Relaxed surfaces of SbTiVO6 (P42nm)

Miller indices refer to the conventional cell with roughly a = 4.6 Å, c = 9.1 Å. A slab's termination, or an adsorbate's site, needn't be the most stable one. Unless it was free, the lattice is the bulk crystal's, which may come from another functional.

A (110) slab with OH added as an adsorbate (HO73Sb12Ti12V12, net moment 1 μB), relaxed in r2SCAN+U with the first 36 atoms held:
110
Lattice="6.5359 0 0 0 18.2895 0 0 0 23.825" pbc="T T F"
O 6.51 1.515 6.166
O 0.023 4.594 6.239
O 6.513 7.581 6.219
O 6.509 10.659 6.165
O 0.023 13.738 6.238
O 6.512 16.726 6.219
Ti 6.482 3.019 7.241
Sb 3.287 4.614 7.198
V 0.005 6.098 7.207
Ti 6.482 12.164 7.24
Sb 3.287 13.758 7.196
V 0.004 15.243 7.208
O 4.47 0.035 7.261
O 2.012 2.699 7.263
O 1.977 6.317 7.31
O 4.539 6.252 7.292
O 4.47 9.18 7.261
O 2.011 11.844 7.262
O 4.539 15.397 7.292
O 1.977 15.462 7.31
Sb 6.524 0.01 7.399
O 4.572 2.907 7.383
O 2.012 9.112 7.354
Sb 6.524 9.155 7.398
O 4.571 12.051 7.382
O 2.012 18.257 7.354
V 3.262 1.542 7.571
Ti 3.247 7.636 7.584
V 3.262 10.687 7.57
Ti 3.246 16.78 7.584
O 6.53 1.505 8.713
O 0.05 4.59 8.672
O 6.482 7.664 8.722
O 6.53 10.649 8.712
O 0.05 13.736 8.671
O 6.482 16.808 8.722
O 3.26 4.545 9.278
O 3.248 13.666 9.295
O 3.289 1.556 9.418
O 3.288 7.667 9.415
O 3.283 10.699 9.424
O 3.279 16.785 9.408
V 3.277 6.051 10.64
V 6.533 10.677 10.644
Sb 0.008 13.743 10.644
V 3.266 15.172 10.645
O 5.239 15.258 10.638
Ti 6.513 16.805 10.647
Sb 3.255 0.03 10.653
V 0 1.527 10.657
O 1.339 3.074 10.66
O 5.237 3.098 10.664
Ti 3.289 3.232 10.663
Sb 0.033 4.584 10.661
O 1.308 6.128 10.654
O 5.252 6.093 10.659
Ti 6.52 7.664 10.651
O 1.302 9.098 10.672
O 5.223 9.119 10.674
Sb 3.26 9.206 10.704
O 1.308 12.239 10.697
O 5.233 12.249 10.683
Ti 3.273 12.351 10.743
O 1.292 15.276 10.661
O 1.304 18.246 10.655
O 5.211 18.262 10.662
O 3.286 1.543 11.91
O 3.299 7.613 11.894
O 3.276 16.781 11.894
O 3.263 4.535 12.042
O 3.259 10.692 11.974
O 3.287 13.705 12.046
O 0.004 1.495 12.611
O 6.504 7.627 12.597
O 6.513 10.64 12.609
O 6.491 16.807 12.595
O 0.062 4.572 12.657
O 6.512 13.813 12.656
Ti 3.276 7.605 13.714
Ti 3.22 16.737 13.707
V 3.269 1.512 13.758
O 1.937 12.114 13.814
O 4.582 2.877 13.941
Sb 0.011 9.116 13.905
O 2.027 9.081 13.887
O 4.579 12.043 13.925
O 1.92 15.421 13.934
Sb 6.519 18.283 13.911
O 4.561 6.224 14.03
O 1.999 6.292 14.01
O 4.525 9.128 13.999
V 3.286 10.631 14.031
Ti 0.027 12.115 13.957
O 4.598 15.427 13.956
O 2.007 18.22 13.982
O 2.021 2.667 14.077
Ti 6.49 2.994 14.082
Sb 3.3 4.592 14.119
V 0.027 6.07 14.115
V 6.486 15.216 14.106
O 4.469 18.282 14.064
Sb 3.261 13.644 14.173
O 0.041 4.569 15.087
O 0.007 7.564 15.105
O 0.099 10.663 15.121
O 6.519 13.848 15.088
O 6.529 16.659 15.101
O 6.509 1.478 15.16
O 2.963 10.721 15.758
H 2.016 10.696 15.994

A (110) slab with O added as an adsorbate (O73Sb12Ti12V12, net moment 2 μB), relaxed in r2SCAN+U with the first 36 atoms held:
109
Lattice="6.5359 0 0 0 18.2895 0 0 0 23.825" pbc="T T F"
O 6.51 1.515 6.166
O 0.023 4.594 6.239
O 6.513 7.581 6.219
O 6.509 10.659 6.165
O 0.023 13.738 6.238
O 6.512 16.726 6.219
Ti 6.482 3.019 7.241
Sb 3.287 4.614 7.198
V 0.005 6.098 7.207
Ti 6.482 12.164 7.24
Sb 3.287 13.758 7.196
V 0.004 15.243 7.208
O 4.47 0.035 7.261
O 2.012 2.699 7.263
O 1.977 6.317 7.31
O 4.539 6.252 7.292
O 4.47 9.18 7.261
O 2.011 11.844 7.262
O 4.539 15.397 7.292
O 1.977 15.462 7.31
Sb 6.524 0.01 7.399
O 4.572 2.907 7.383
O 2.012 9.112 7.354
Sb 6.524 9.155 7.398
O 4.571 12.051 7.382
O 2.012 18.257 7.354
V 3.262 1.542 7.571
Ti 3.247 7.636 7.584
V 3.262 10.687 7.57
Ti 3.246 16.78 7.584
O 6.53 1.505 8.713
O 0.05 4.59 8.672
O 6.482 7.664 8.722
O 6.53 10.649 8.712
O 0.05 13.736 8.671
O 6.482 16.808 8.722
O 3.261 4.543 9.28
O 3.25 13.676 9.29
O 3.287 1.552 9.42
O 3.291 7.664 9.419
O 3.29 10.683 9.403
O 3.282 16.786 9.404
V 3.276 6.053 10.646
Ti 6.526 7.666 10.647
Sb 0.013 13.735 10.65
V 3.266 15.147 10.607
Ti 6.512 16.794 10.642
Sb 3.254 0.023 10.653
V 6.534 1.522 10.657
O 1.336 3.072 10.663
O 5.235 3.096 10.667
Ti 3.286 3.23 10.661
Sb 0.03 4.584 10.662
O 1.308 6.125 10.656
O 5.252 6.097 10.669
O 1.303 9.099 10.671
O 5.231 9.113 10.685
Sb 3.265 9.206 10.706
V 0.001 10.677 10.652
O 1.306 12.234 10.695
O 5.242 12.248 10.688
O 5.242 15.246 10.653
O 1.291 15.271 10.666
O 1.302 18.238 10.661
O 5.211 18.255 10.669
Ti 3.277 12.273 10.769
O 3.283 1.536 11.911
O 3.28 7.622 11.905
O 3.27 10.722 11.909
O 3.275 16.759 11.888
O 3.261 4.536 12.042
O 3.268 13.665 12.053
O 0.002 1.484 12.611
O 6.53 7.632 12.606
O 6.534 10.647 12.645
O 6.49 16.786 12.598
O 0.06 4.572 12.66
O 6.534 13.785 12.68
Ti 3.278 7.625 13.724
Ti 3.233 16.745 13.698
V 3.266 1.516 13.759
O 4.578 2.863 13.946
Sb 0.003 9.1 13.922
O 1.928 15.403 13.947
Sb 6.521 18.267 13.904
O 4.557 6.232 14.019
O 1.998 6.296 14.022
O 2.035 9.121 13.981
O 4.511 9.123 13.999
O 1.975 11.973 14.03
O 4.553 11.976 14.036
O 4.585 15.4 13.962
O 2.009 18.207 13.977
O 2.015 2.661 14.073
Ti 6.485 2.983 14.087
Sb 3.295 4.606 14.115
V 0.028 6.06 14.116
Ti 6.532 12.057 14.058
Sb 3.257 13.674 14.085
V 6.502 15.186 14.107
O 4.47 18.264 14.055
V 3.267 10.636 14.351
O 0.032 4.552 15.089
O 6.532 7.542 15.111
O 6.522 13.829 15.107
O 6.526 16.636 15.09
O 6.508 1.458 15.157
O 0.003 10.625 15.159
O 3.258 10.585 15.913

A (110) slab with O added as an adsorbate (O73Sb12Ti12V12), relaxed in r2SCAN+U with the first 36 atoms held:
109
Lattice="6.5359 0 0 0 18.2895 0 0 0 23.825" pbc="T T F"
O 6.51 1.515 6.166
O 0.023 4.594 6.239
O 6.513 7.581 6.219
O 6.509 10.659 6.165
O 0.023 13.738 6.238
O 6.512 16.726 6.219
Ti 6.482 3.019 7.241
Sb 3.287 4.614 7.198
V 0.005 6.098 7.207
Ti 6.482 12.164 7.24
Sb 3.287 13.758 7.196
V 0.004 15.243 7.208
O 4.47 0.035 7.261
O 2.012 2.699 7.263
O 1.977 6.317 7.31
O 4.539 6.252 7.292
O 4.47 9.18 7.261
O 2.011 11.844 7.262
O 4.539 15.397 7.292
O 1.977 15.462 7.31
Sb 6.524 0.01 7.399
O 4.572 2.907 7.383
O 2.012 9.112 7.354
Sb 6.524 9.155 7.398
O 4.571 12.051 7.382
O 2.012 18.257 7.354
V 3.262 1.542 7.571
Ti 3.247 7.636 7.584
V 3.262 10.687 7.57
Ti 3.246 16.78 7.584
O 6.53 1.505 8.713
O 0.05 4.59 8.672
O 6.482 7.664 8.722
O 6.53 10.649 8.712
O 0.05 13.736 8.671
O 6.482 16.808 8.722
O 3.261 4.551 9.275
O 3.25 13.66 9.293
O 3.288 1.55 9.418
O 3.293 7.678 9.413
O 3.294 10.697 9.389
O 3.282 16.79 9.403
O 1.307 6.142 10.639
V 3.276 6.062 10.636
Ti 6.527 7.65 10.647
O 1.284 9.151 10.614
O 5.251 9.164 10.629
O 1.28 12.185 10.641
O 5.273 12.197 10.638
Sb 0.015 13.746 10.648
V 3.267 15.165 10.621
O 5.241 15.244 10.648
Sb 3.253 0.025 10.663
V 6.534 1.53 10.658
O 1.338 3.08 10.653
O 5.235 3.106 10.659
Ti 3.287 3.234 10.662
Sb 0.032 4.586 10.658
O 5.254 6.111 10.655
Sb 3.265 9.223 10.686
V 0.001 10.701 10.669
O 1.294 15.27 10.662
Ti 6.511 16.812 10.658
O 1.3 18.245 10.657
O 5.212 18.263 10.664
Ti 3.277 12.294 10.763
O 3.283 1.555 11.9
O 3.28 7.644 11.873
O 3.27 10.738 11.879
O 3.276 16.765 11.888
O 3.258 4.553 12.028
O 3.27 13.669 12.032
O 0.004 10.612 12.478
O 0.003 1.513 12.605
O 0.066 4.598 12.642
O 6.532 7.675 12.572
O 0 13.733 12.637
O 6.488 16.809 12.599
V 3.263 1.539 13.75
Ti 3.278 7.654 13.703
Ti 3.24 16.754 13.725
Sb 6.525 0.019 13.918
O 4.581 2.91 13.923
Sb 0.005 9.142 13.906
O 2.035 9.142 13.918
O 4.515 9.146 13.928
O 1.976 11.979 13.941
O 4.559 11.987 13.945
O 4.472 0.034 14.043
O 1.997 6.327 13.994
O 4.561 6.261 13.988
O 1.966 15.431 13.988
O 4.54 15.433 14.01
O 2.009 18.259 13.963
O 2.02 2.704 14.061
Ti 6.485 3.016 14.078
Sb 3.3 4.628 14.114
V 0.03 6.09 14.102
Ti 0 12.225 14.066
Sb 3.264 13.71 14.119
V 6.516 15.274 14.106
V 3.269 10.68 14.278
O 0.034 4.6 15.076
O 6.532 7.581 15.085
O 0.004 10.665 15.072
O 6.529 13.747 15.08
O 6.523 16.732 15.104
O 6.508 1.519 15.155
O 3.266 10.627 15.843

A (110) slab with O2H added as an adsorbate (HO74Sb12Ti12V12, net moment 1 μB), relaxed in r2SCAN+U with the first 36 atoms held:
111
Lattice="6.5359 0 0 0 18.2895 0 0 0 23.825" pbc="T T F"
O 6.51 1.515 6.166
O 0.023 4.594 6.239
O 6.513 7.581 6.219
O 6.509 10.659 6.165
O 0.023 13.738 6.238
O 6.512 16.726 6.219
Ti 6.482 3.019 7.241
Sb 3.287 4.614 7.198
V 0.005 6.098 7.207
Ti 6.482 12.164 7.24
Sb 3.287 13.758 7.196
V 0.004 15.243 7.208
O 4.47 0.035 7.261
O 2.012 2.699 7.263
O 1.977 6.317 7.31
O 4.539 6.252 7.292
O 4.47 9.18 7.261
O 2.011 11.844 7.262
O 4.539 15.397 7.292
O 1.977 15.462 7.31
Sb 6.524 0.01 7.399
O 4.572 2.907 7.383
O 2.012 9.112 7.354
Sb 6.524 9.155 7.398
O 4.571 12.051 7.382
O 2.012 18.257 7.354
V 3.262 1.542 7.571
Ti 3.247 7.636 7.584
V 3.262 10.687 7.57
Ti 3.246 16.78 7.584
O 6.53 1.505 8.713
O 0.05 4.59 8.672
O 6.482 7.664 8.722
O 6.53 10.649 8.712
O 0.05 13.736 8.671
O 6.482 16.808 8.722
O 3.244 4.509 9.301
O 3.257 13.695 9.271
O 3.284 1.562 9.412
O 3.273 7.646 9.404
O 3.282 10.695 9.416
O 3.286 16.831 9.41
O 1.283 0.015 10.629
O 5.248 0.015 10.618
O 5.263 3.058 10.628
Sb 0.004 4.611 10.638
V 3.265 6.034 10.642
O 5.235 6.111 10.624
V 3.274 15.203 10.624
O 1.303 15.283 10.631
O 5.249 15.252 10.644
Ti 6.525 16.79 10.645
Sb 3.266 0.081 10.698
V 6.531 1.559 10.66
O 1.276 3.049 10.656
O 1.29 6.127 10.667
Ti 6.504 7.675 10.66
O 1.296 9.102 10.663
O 5.208 9.126 10.654
Sb 3.25 9.173 10.664
V 6.531 10.678 10.657
O 1.333 12.225 10.652
O 5.23 12.251 10.656
Ti 3.283 12.379 10.664
Sb 0.028 13.73 10.656
Ti 3.272 3.202 10.763
O 3.284 7.631 11.89
O 3.28 10.703 11.899
O 3.275 16.77 11.86
O 3.298 1.57 11.951
O 3.295 4.55 12.028
O 3.252 13.694 12.027
O 6.495 1.474 12.461
O 6.475 4.628 12.619
O 6.457 7.676 12.6
O 6.529 10.665 12.606
O 0.06 13.741 12.64
O 6.521 16.794 12.557
O 1.921 2.948 13.696
Ti 3.229 7.595 13.73
V 3.253 10.677 13.75
Ti 3.268 16.785 13.69
O 1.995 18.269 13.83
O 4.532 18.274 13.832
Sb 6.515 9.175 13.921
O 4.572 12.059 13.922
Sb 6.527 18.287 13.87
O 4.559 2.918 13.977
Ti 6.531 3.139 13.98
O 1.935 6.306 13.953
O 4.516 6.285 14.042
O 1.996 9.12 13.964
O 4.461 9.19 14.05
O 4.551 15.402 13.987
O 1.985 15.471 13.992
V 3.25 1.528 14.07
V 6.496 6.153 14.105
O 2.012 11.852 14.062
Ti 6.477 12.168 14.074
Sb 3.291 13.761 14.113
V 0.019 15.24 14.098
Sb 3.205 4.538 14.219
O 0.107 1.523 15.061
O 0.033 4.61 15.063
O 6.508 7.601 15.113
O 0.024 13.755 15.075
O 6.52 16.741 15.074
O 6.499 10.677 15.158
O 3.506 0.932 15.78
H 1.63 1.571 15.867
O 2.555 1.969 15.982

A (110) slab with O2H added as an adsorbate (HO74Sb12Ti12V12, net moment 1 μB), relaxed in r2SCAN+U with the first 36 atoms held:
111
Lattice="6.5359 0 0 0 18.2895 0 0 0 23.825" pbc="T T F"
O 6.51 1.515 6.166
O 0.023 4.594 6.239
O 6.513 7.581 6.219
O 6.509 10.659 6.165
O 0.023 13.738 6.238
O 6.512 16.726 6.219
Ti 6.482 3.019 7.241
Sb 3.287 4.614 7.198
V 0.005 6.098 7.207
Ti 6.482 12.164 7.24
Sb 3.287 13.758 7.196
V 0.004 15.243 7.208
O 4.47 0.035 7.261
O 2.012 2.699 7.263
O 1.977 6.317 7.31
O 4.539 6.252 7.292
O 4.47 9.18 7.261
O 2.011 11.844 7.262
O 4.539 15.397 7.292
O 1.977 15.462 7.31
Sb 6.524 0.01 7.399
O 4.572 2.907 7.383
O 2.012 9.112 7.354
Sb 6.524 9.155 7.398
O 4.571 12.051 7.382
O 2.012 18.257 7.354
V 3.262 1.542 7.571
Ti 3.247 7.636 7.584
V 3.262 10.687 7.57
Ti 3.246 16.78 7.584
O 6.53 1.505 8.713
O 0.05 4.59 8.672
O 6.482 7.664 8.722
O 6.53 10.649 8.712
O 0.05 13.736 8.671
O 6.482 16.808 8.722
O 3.261 4.545 9.276
O 3.25 13.676 9.291
O 3.288 1.554 9.419
O 3.291 7.667 9.415
O 3.287 10.697 9.424
O 3.28 16.787 9.41
O 1.308 6.127 10.644
V 3.276 6.054 10.642
Ti 6.528 7.662 10.647
Sb 0.012 13.729 10.648
V 3.268 15.176 10.639
Sb 3.255 0.031 10.658
V 6.535 1.529 10.659
O 1.337 3.076 10.659
O 5.234 3.1 10.664
Ti 3.287 3.238 10.663
Sb 0.03 4.586 10.661
O 5.251 6.098 10.661
O 1.308 9.101 10.658
O 5.225 9.114 10.678
Sb 3.264 9.201 10.708
V 0.001 10.672 10.653
O 1.321 12.233 10.675
O 5.226 12.244 10.666
Ti 3.277 12.329 10.711
O 5.242 15.25 10.656
O 1.293 15.271 10.674
Ti 6.513 16.803 10.655
O 1.303 18.242 10.662
O 5.212 18.259 10.67
O 3.282 1.552 11.907
O 3.274 7.617 11.899
O 3.277 16.78 11.907
O 3.26 4.547 12.04
O 3.26 10.702 11.958
O 3.28 13.699 12.048
O 0.002 1.506 12.609
O 0.006 7.634 12.588
O 6.534 10.66 12.598
O 6.495 16.804 12.611
O 0.062 4.585 12.655
O 6.527 13.737 12.651
Ti 3.282 7.644 13.722
Ti 3.248 16.801 13.729
V 3.265 1.555 13.753
Sb 6.526 0.017 13.919
O 4.578 2.897 13.943
Sb 0.005 9.144 13.874
O 2.042 9.137 13.938
O 4.523 9.136 13.927
O 1.99 11.977 13.911
O 2.002 6.31 14.025
O 4.561 6.253 14.017
V 3.28 10.713 14.024
O 4.567 11.906 13.98
Ti 0.032 12.191 14.028
O 1.984 15.419 14.015
O 4.54 15.444 14.035
O 2.013 18.257 13.979
O 4.475 0.026 14.055
O 2.014 2.708 14.059
Ti 6.489 3.026 14.084
Sb 3.297 4.631 14.12
V 0.031 6.099 14.114
Sb 3.267 13.796 14.093
V 6.52 15.259 14.116
O 0.032 4.593 15.088
O 0 7.591 15.086
O 0.061 10.643 15.139
O 6.534 13.72 15.068
O 6.534 16.72 15.106
O 6.514 1.51 15.157
O 3.208 10.612 15.801
H 1.327 10.431 16.08
O 2.165 10.268 16.627

A (110) slab with O2H added as an adsorbate (HO74Sb12Ti12V12, net moment 1 μB), relaxed in r2SCAN+U with the first 36 atoms held:
111
Lattice="6.5359 0 0 0 18.2895 0 0 0 23.825" pbc="T T F"
O 6.51 1.515 6.166
O 0.023 4.594 6.239
O 6.513 7.581 6.219
O 6.509 10.659 6.165
O 0.023 13.738 6.238
O 6.512 16.726 6.219
Ti 6.482 3.019 7.241
Sb 3.287 4.614 7.198
V 0.005 6.098 7.207
Ti 6.482 12.164 7.24
Sb 3.287 13.758 7.196
V 0.004 15.243 7.208
O 4.47 0.035 7.261
O 2.012 2.699 7.263
O 1.977 6.317 7.31
O 4.539 6.252 7.292
O 4.47 9.18 7.261
O 2.011 11.844 7.262
O 4.539 15.397 7.292
O 1.977 15.462 7.31
Sb 6.524 0.01 7.399
O 4.572 2.907 7.383
O 2.012 9.112 7.354
Sb 6.524 9.155 7.398
O 4.571 12.051 7.382
O 2.012 18.257 7.354
V 3.262 1.542 7.571
Ti 3.247 7.636 7.584
V 3.262 10.687 7.57
Ti 3.246 16.78 7.584
O 6.53 1.505 8.713
O 0.05 4.59 8.672
O 6.482 7.664 8.722
O 6.53 10.649 8.712
O 0.05 13.736 8.671
O 6.482 16.808 8.722
O 3.26 4.54 9.281
O 3.255 13.691 9.285
O 3.283 1.557 9.427
O 3.292 7.666 9.416
O 3.293 10.672 9.417
O 3.283 16.79 9.41
Sb 0.026 4.599 10.649
O 1.309 6.12 10.628
O 5.247 6.097 10.65
Ti 6.531 7.67 10.627
V 0.005 10.683 10.639
O 1.328 12.227 10.643
O 5.233 12.245 10.646
V 3.268 15.169 10.64
Sb 3.254 0.021 10.667
V 6.534 1.529 10.655
O 1.326 3.084 10.682
O 5.239 3.108 10.685
Ti 3.285 3.231 10.657
V 3.274 6.057 10.651
O 1.306 9.097 10.673
O 5.234 9.103 10.689
Sb 3.269 9.191 10.727
Ti 3.283 12.324 10.713
Sb 0.021 13.722 10.661
O 5.247 15.244 10.664
O 1.292 15.276 10.674
Ti 6.51 16.788 10.661
O 1.301 18.25 10.675
O 5.214 18.272 10.672
O 3.289 1.553 11.916
O 3.254 7.591 11.91
O 3.285 10.735 11.926
O 3.285 16.769 11.907
O 3.253 4.529 12.05
O 3.258 13.67 12.053
O 0.003 1.509 12.646
O 0.012 7.568 12.58
O 0.018 10.684 12.573
O 6.466 16.804 12.603
O 0.054 4.632 12.668
O 0.021 13.695 12.657
O 4.55 9.105 13.646
Ti 3.241 16.743 13.743
V 3.26 1.515 13.756
Ti 3.321 7.686 13.773
Sb 0.009 9.131 13.798
O 1.996 9.074 13.813
O 4.595 2.919 13.943
Sb 6.524 18.255 13.948
O 4.568 6.23 13.977
O 1.931 6.27 13.984
V 3.234 10.637 13.982
O 1.975 11.873 14.049
O 4.567 12.051 14.033
O 4.528 15.395 14.043
O 1.952 15.475 13.999
O 2.01 18.268 13.971
O 4.467 0.051 14.069
O 2.026 2.707 14.095
Ti 6.493 2.946 14.051
Sb 3.32 4.595 14.105
V 0.1 6.071 14.091
Ti 6.469 12.124 14.058
Sb 3.257 13.706 14.114
V 6.525 15.2 14.135
O 0.035 4.688 15.087
O 6.485 7.527 15.053
O 6.488 10.563 15.092
O 0.036 13.746 15.092
O 6.501 16.73 15.139
O 6.511 1.518 15.165
O 3.515 10.089 15.753
O 3.411 8.64 15.911
H 4.24 8.479 16.389

A (110) slab with O2H added as an adsorbate (HO74Sb12Ti12V12, net moment 1 μB), relaxed in r2SCAN+U with the first 36 atoms held:
111
Lattice="6.5359 0 0 0 18.2895 0 0 0 23.825" pbc="T T F"
O 6.51 1.515 6.166
O 0.023 4.594 6.239
O 6.513 7.581 6.219
O 6.509 10.659 6.165
O 0.023 13.738 6.238
O 6.512 16.726 6.219
Ti 6.482 3.019 7.241
Sb 3.287 4.614 7.198
V 0.005 6.098 7.207
Ti 6.482 12.164 7.24
Sb 3.287 13.758 7.196
V 0.004 15.243 7.208
O 4.47 0.035 7.261
O 2.012 2.699 7.263
O 1.977 6.317 7.31
O 4.539 6.252 7.292
O 4.47 9.18 7.261
O 2.011 11.844 7.262
O 4.539 15.397 7.292
O 1.977 15.462 7.31
Sb 6.524 0.01 7.399
O 4.572 2.907 7.383
O 2.012 9.112 7.354
Sb 6.524 9.155 7.398
O 4.571 12.051 7.382
O 2.012 18.257 7.354
V 3.262 1.542 7.571
Ti 3.247 7.636 7.584
V 3.262 10.687 7.57
Ti 3.246 16.78 7.584
O 6.53 1.505 8.713
O 0.05 4.59 8.672
O 6.482 7.664 8.722
O 6.53 10.649 8.712
O 0.05 13.736 8.671
O 6.482 16.808 8.722
O 3.259 4.553 9.278
O 3.253 13.67 9.281
O 3.284 1.55 9.418
O 3.295 7.684 9.412
O 3.295 10.682 9.406
O 3.281 16.789 9.408
O 1.302 6.129 10.621
V 3.274 6.07 10.648
O 5.252 6.103 10.645
Ti 6.533 7.635 10.642
O 1.286 9.156 10.624
O 5.259 9.164 10.637
O 1.291 12.192 10.617
O 5.271 12.208 10.623
Sb 0.021 13.746 10.647
V 3.267 15.176 10.64
O 5.24 15.241 10.65
Sb 3.252 0.029 10.666
V 6.532 1.53 10.658
O 1.333 3.074 10.651
O 5.23 3.101 10.657
Ti 3.282 3.239 10.663
Sb 0.027 4.581 10.657
Sb 3.273 9.198 10.724
V 0.007 10.697 10.652
Ti 3.283 12.326 10.709
O 1.297 15.274 10.659
Ti 6.508 16.815 10.661
O 1.299 18.244 10.664
O 5.211 18.265 10.66
O 3.283 1.556 11.904
O 3.257 7.609 11.893
O 3.282 10.766 11.888
O 3.283 16.771 11.895
O 3.248 4.547 12.037
O 3.258 13.664 12.029
O 0.008 7.615 12.548
O 0.016 10.66 12.453
O 6.526 1.511 12.609
O 0.06 4.577 12.641
O 0.024 13.729 12.632
O 6.471 16.809 12.6
O 4.542 9.169 13.604
Ti 3.242 16.753 13.731
V 3.255 1.538 13.755
Ti 3.265 7.681 13.802
O 1.982 9.136 13.752
Sb 6.524 9.136 13.826
Sb 6.52 0.014 13.923
O 4.57 2.914 13.939
O 1.972 6.342 14.024
O 4.542 6.257 14.009
V 3.249 10.64 13.953
O 1.976 11.905 13.969
O 4.58 12.061 13.963
O 4.532 15.396 14.022
O 1.958 15.463 13.988
O 2.004 18.254 13.963
O 4.467 0.033 14.055
O 2.006 2.689 14.067
Ti 6.467 3.012 14.067
Sb 3.274 4.636 14.107
V 0.01 6.09 14.102
Ti 6.494 12.215 14.05
Sb 3.268 13.701 14.141
V 6.527 15.265 14.112
O 6.504 10.636 15.031
O 0.025 4.622 15.072
O 6.46 7.631 15.068
O 0.031 13.752 15.075
O 6.505 16.735 15.11
O 6.5 1.52 15.153
O 3.493 10.112 15.728
O 3.405 8.659 15.871
H 4.252 8.491 16.32

A (110) slab with O2H added as an adsorbate (HO74Sb12Ti12V12, net moment 1 μB), relaxed in r2SCAN+U with the first 36 atoms held:
111
Lattice="6.5359 0 0 0 18.2895 0 0 0 23.825" pbc="T T F"
O 6.51 1.515 6.166
O 0.023 4.594 6.239
O 6.513 7.581 6.219
O 6.509 10.659 6.165
O 0.023 13.738 6.238
O 6.512 16.726 6.219
Ti 6.482 3.019 7.241
Sb 3.287 4.614 7.198
V 0.005 6.098 7.207
Ti 6.482 12.164 7.24
Sb 3.287 13.758 7.196
V 0.004 15.243 7.208
O 4.47 0.035 7.261
O 2.012 2.699 7.263
O 1.977 6.317 7.31
O 4.539 6.252 7.292
O 4.47 9.18 7.261
O 2.011 11.844 7.262
O 4.539 15.397 7.292
O 1.977 15.462 7.31
Sb 6.524 0.01 7.399
O 4.572 2.907 7.383
O 2.012 9.112 7.354
Sb 6.524 9.155 7.398
O 4.571 12.051 7.382
O 2.012 18.257 7.354
V 3.262 1.542 7.571
Ti 3.247 7.636 7.584
V 3.262 10.687 7.57
Ti 3.246 16.78 7.584
O 6.53 1.505 8.713
O 0.05 4.59 8.672
O 6.482 7.664 8.722
O 6.53 10.649 8.712
O 0.05 13.736 8.671
O 6.482 16.808 8.722
O 3.259 4.553 9.278
O 3.253 13.671 9.282
O 3.283 1.55 9.418
O 3.295 7.684 9.412
O 3.296 10.683 9.406
O 3.281 16.788 9.408
O 1.303 6.129 10.62
V 3.273 6.07 10.647
O 5.252 6.103 10.644
Ti 6.533 7.635 10.64
O 1.286 9.156 10.624
O 5.26 9.164 10.637
O 1.292 12.192 10.614
O 5.27 12.207 10.621
Sb 0.021 13.746 10.648
V 3.267 15.176 10.64
Sb 3.252 0.028 10.666
V 6.532 1.53 10.658
O 1.333 3.074 10.652
O 5.229 3.102 10.657
Ti 3.282 3.238 10.662
Sb 0.026 4.581 10.656
Sb 3.274 9.2 10.724
V 0.007 10.698 10.651
Ti 3.282 12.329 10.706
O 5.24 15.241 10.651
O 1.297 15.274 10.661
Ti 6.508 16.815 10.661
O 1.299 18.244 10.665
O 5.211 18.265 10.66
O 3.283 1.556 11.904
O 3.254 7.609 11.89
O 3.279 10.766 11.888
O 3.284 16.771 11.896
O 3.247 4.547 12.036
O 3.257 13.663 12.029
O 0.019 10.663 12.45
O 0.009 7.613 12.548
O 6.525 1.512 12.61
O 0.06 4.58 12.641
O 0.025 13.728 12.633
O 6.471 16.809 12.601
O 4.541 9.169 13.581
Ti 3.241 16.753 13.733
V 3.255 1.539 13.755
Ti 3.263 7.679 13.797
O 1.981 9.135 13.758
Sb 6.522 9.137 13.821
Sb 6.52 0.014 13.924
O 4.57 2.918 13.938
V 3.251 10.642 13.945
O 1.97 6.344 14.028
O 4.539 6.257 14.009
O 1.976 11.903 13.972
O 4.58 12.068 13.961
O 4.531 15.394 14.023
O 1.958 15.463 13.988
O 2.004 18.257 13.963
O 4.466 0.036 14.055
O 2.006 2.696 14.063
Ti 6.468 3.014 14.066
Sb 3.271 4.635 14.105
V 0.009 6.093 14.104
Ti 6.495 12.215 14.054
Sb 3.268 13.702 14.141
V 6.527 15.264 14.112
O 6.497 10.632 15.027
O 0.023 4.623 15.074
O 6.448 7.635 15.068
O 0.034 13.749 15.078
O 6.505 16.733 15.11
O 6.501 1.524 15.153
O 3.519 10.111 15.714
O 3.447 8.657 15.855
H 4.32 8.489 16.252
